Relaxed structures: Fm-3m Au(110) on Pnma GeS(001)

6 cells of Au(110) on 2 of GeS(001), with [1-1-1] along [010]; the film is strained by +4.4% and +1.2% in the plane and −2.9% along its normal. The learned potential PET-MAD placed the film on the substrate, for up to three pairs of terminations. DFT then relaxed up to 6 Å on each side of the interface, with the rest of the substrate held and the rest of the film rigid, and the same atoms of each slab alone.

The interface (Au48Ge40S40), relaxed in r2SCAN+rVV10:
128
Lattice="7.2042 0 0 0 10.5188 0 0 0 48" pbc="T T F"
Ge 2.708 0.469 7.32
Ge 6.31 0.469 7.32
S 0.908 1.477 8.59
S 4.51 1.477 8.59
S 2.705 8.924 8.603
S 6.307 8.924 8.603
Ge 0.899 3.919 9.078
Ge 4.501 3.919 9.078
Ge 0.903 9.251 10.199
Ge 4.505 9.251 10.199
S 2.7 3.632 10.656
S 6.302 3.632 10.656
S 0.902 6.888 10.781
S 4.505 6.888 10.781
Ge 2.708 1.262 11.386
Ge 6.31 1.262 11.386
Ge 2.705 6.58 12.374
Ge 6.307 6.58 12.374
S 0.909 1.608 12.973
S 4.511 1.608 12.973
S 2.702 8.924 13.081
S 6.304 8.924 13.081
Ge 0.9 3.96 13.63
Ge 4.503 3.96 13.63
Ge 0.9 9.219 14.676
Ge 4.503 9.219 14.676
S 2.702 3.664 15.225
S 6.304 3.664 15.225
S 0.9 6.854 15.286
S 4.503 6.854 15.286
Ge 2.702 1.299 15.834
Ge 6.304 1.299 15.834
Ge 2.702 6.559 16.881
Ge 6.304 6.559 16.881
S 0.9 1.595 17.43
S 4.503 1.595 17.43
S 2.702 8.924 17.491
S 6.304 8.924 17.491
Ge 0.9 3.96 18.039
Ge 4.503 3.96 18.039
Ge 0.9 9.219 19.086
Ge 4.503 9.219 19.086
S 2.702 3.664 19.634
S 6.304 3.664 19.634
S 0.9 6.854 19.695
S 4.503 6.854 19.695
Ge 2.702 1.299 20.244
Ge 6.304 1.299 20.244
Ge 2.702 6.559 21.29
Ge 6.304 6.559 21.29
S 0.9 1.595 21.839
S 4.503 1.595 21.839
S 2.702 8.924 21.9
S 6.304 8.924 21.9
Ge 0.9 3.96 22.448
Ge 4.503 3.96 22.448
Ge 0.9 9.219 23.495
Ge 4.503 9.219 23.495
S 2.711 3.625 24.045
S 6.305 3.636 24.043
S 1.001 6.896 24.218
S 4.613 6.897 24.181
Ge 6.312 1.246 24.538
Ge 2.709 1.235 24.592
Ge 2.833 6.487 25.822
Ge 6.408 6.523 25.77
S 0.872 1.382 26.146
S 4.55 1.384 26.186
S 2.908 8.879 26.613
S 6.522 8.869 26.618
Ge 1.001 3.627 26.973
Ge 4.418 3.581 27.058
Ge 4.737 8.933 28.157
S 1.182 6.336 28.279
S 4.683 6.556 28.316
Ge 1.164 8.721 28.269
S 2.631 2.814 28.501
S 6.347 3.143 28.534
Ge 2.906 6.425 29.845
Ge 6.086 5.088 29.89
Au 4.637 10.01 30.487
Au 6.716 1.327 30.641
Au 2.209 8.654 30.744
Au 1.732 2.949 30.789
Au 3.975 4.464 31.002
Au 6.98 7.138 30.955
Au 2.065 0.492 32.119
Au 4.411 1.974 32.104
Au 6.628 3.824 32.186
Au 4.455 7.575 32.216
Au 6.916 9.511 32.182
Au 1.733 5.544 32.271
Au 4.413 10.066 33.548
Au 6.846 1.346 33.648
Au 2.038 3.007 33.588
Au 1.967 8.278 33.576
Au 4.374 4.787 33.703
Au 6.705 6.538 33.662
Au 2.015 0.381 34.994
Au 4.397 2.118 34.996
Au 6.822 3.898 35.011
Au 1.98 5.669 35.022
Au 4.358 7.45 35.006
Au 6.802 9.166 34.998
Au 6.79 1.257 36.438
Au 1.987 3.01 36.438
Au 4.389 4.763 36.438
Au 6.79 6.516 36.438
Au 1.987 8.27 36.438
Au 4.389 10.023 36.438
Au 1.987 0.38 37.779
Au 4.388 2.133 37.779
Au 6.79 3.886 37.779
Au 1.987 5.639 37.779
Au 4.388 7.392 37.779
Au 6.79 9.145 37.779
Au 6.787 1.249 39.382
Au 1.985 3.002 39.382
Au 4.386 4.755 39.382
Au 6.787 6.508 39.382
Au 1.985 8.261 39.382
Au 4.386 10.014 39.382
Au 1.985 0.371 40.522
Au 4.387 2.124 40.522
Au 6.788 3.878 40.522
Au 1.985 5.631 40.522
Au 4.387 7.384 40.522
Au 6.788 9.137 40.522

The strained slab of Fm-3m Au(110) alone (Au48), relaxed in r2SCAN+rVV10:
48
Lattice="7.2042 0 0 0 10.5188 0 0 0 23.04" pbc="T T F"
Au 7.168 1.047 6.741
Au 2.362 2.797 6.74
Au 4.764 4.55 6.74
Au 7.169 6.305 6.74
Au 2.369 8.056 6.74
Au 4.769 9.808 6.741
Au 2.365 0.17 7.892
Au 4.764 1.923 7.892
Au 7.165 3.678 7.894
Au 2.363 5.429 7.895
Au 4.767 7.182 7.894
Au 7.171 8.937 7.892
Au 7.161 1.059 9.48
Au 2.358 2.812 9.479
Au 4.759 4.565 9.48
Au 7.16 6.319 9.479
Au 2.358 8.072 9.479
Au 4.76 9.825 9.48
Au 2.357 0.185 10.784
Au 4.758 1.938 10.784
Au 7.16 3.691 10.784
Au 2.356 5.444 10.784
Au 4.757 7.197 10.784
Au 7.159 8.95 10.784
Au 7.157 1.057 12.248
Au 2.354 2.811 12.248
Au 4.755 4.564 12.248
Au 7.157 6.317 12.248
Au 2.354 8.07 12.248
Au 4.755 9.823 12.248
Au 2.354 0.18 13.589
Au 4.755 1.933 13.589
Au 7.157 3.686 13.589
Au 2.354 5.439 13.589
Au 4.755 7.193 13.589
Au 7.157 8.946 13.589
Au 7.154 1.049 15.192
Au 2.352 2.802 15.192
Au 4.753 4.555 15.192
Au 7.154 6.309 15.192
Au 2.352 8.062 15.192
Au 4.753 9.815 15.192
Au 2.352 0.172 16.332
Au 4.753 1.925 16.332
Au 7.155 3.678 16.332
Au 2.352 5.431 16.332
Au 4.753 7.184 16.332
Au 7.155 8.938 16.332
